Relaxed structures: Co7Ga

One point defect at a time was put into Co7Ga: Co vacancy (next to 12 Co); Co vacancy (next to 10 Co and 2 Ga). The perfect cell has 32 atoms. Its lattice was held, and the atoms relaxed.

Co7Ga (Fm-3m), spin-polarized, relaxed in PBEsol:
{"group": "Fm-3m", "cell": {"a": 6.995}, "sites": [["Co", "4a", 0, 0, 0], ["Co", "24d", 0, 0.25, 0.25], ["Ga", "4b", 0, 0, 0.5]]}

A neutral Co vacancy (next to 12 Co) in Co7Ga (Fm-3m), 32-atom cell, spin-polarized, relaxed in PBEsol:
{"group": "Pm-3m", "cell": {"a": 6.995}, "sites": [["Co", "3c", 0, 0.5, 0.5], ["Co", "12i", 0, 0.2463, 0.2463], ["Co", "12j", 0.25, 0.25, 0.5], ["Ga", "1b", 0.5, 0.5, 0.5], ["Ga", "3d", 0, 0, 0.5]]}

A neutral Co vacancy (next to 12 Co) in Co7Ga (Fm-3m), 32-atom cell, spin-polarized, relaxed in r2SCAN:
{"group": "Pm-3m", "cell": {"a": 7.1}, "sites": [["Co", "3c", 0, 0.5, 0.5], ["Co", "12i", 0, 0.2467, 0.2467], ["Co", "12j", 0.2495, 0.2495, 0.5], ["Ga", "1b", 0.5, 0.5, 0.5], ["Ga", "3d", 0, 0, 0.5]]}

A neutral Co vacancy (next to 10 Co and 2 Ga) in Co7Ga (Fm-3m), 32-atom cell, spin-polarized, relaxed in PBEsol:
{"group": "Cmmm", "cell": {"a": 9.892, "b": 9.892, "c": 6.995}, "sites": [["Co", "2b", 0, 0.5, 0], ["Co", "2c", 0, 0.5, 0.5], ["Co", "2d", 0, 0, 0.5], ["Co", "4e", 0.25, 0.25, 0], ["Co", "4f", 0.25, 0.25, 0.5], ["Co", "4h", 0.2498, 0.5, 0.5], ["Co", "4i", 0, 0.2498, 0], ["Co", "16r", 0.1227, 0.1251, 0.249], ["Co", "16r", 0.1261, 0.3766, 0.2485], ["Ga", "4g", 0.2411, 0, 0], ["Ga", "4j", 0, 0.252, 0.5]]}

A neutral Co vacancy (next to 10 Co and 2 Ga) in Co7Ga (Fm-3m), 32-atom cell, spin-polarized, relaxed in r2SCAN:
{"group": "Cmmm", "cell": {"a": 10.04, "b": 10.04, "c": 7.1}, "sites": [["Co", "2b", 0, 0.5, 0], ["Co", "2c", 0, 0.5, 0.5], ["Co", "2d", 0, 0, 0.5], ["Co", "4e", 0.25, 0.25, 0], ["Co", "4f", 0.25, 0.25, 0.5], ["Co", "4h", 0.249, 0, 0.5], ["Co", "4i", 0, 0.2479, 0], ["Co", "16r", 0.1234, 0.1247, 0.2491], ["Co", "16r", 0.1259, 0.3757, 0.2474], ["Ga", "4g", 0.239, 0, 0], ["Ga", "4j", 0, 0.2512, 0.5]]}
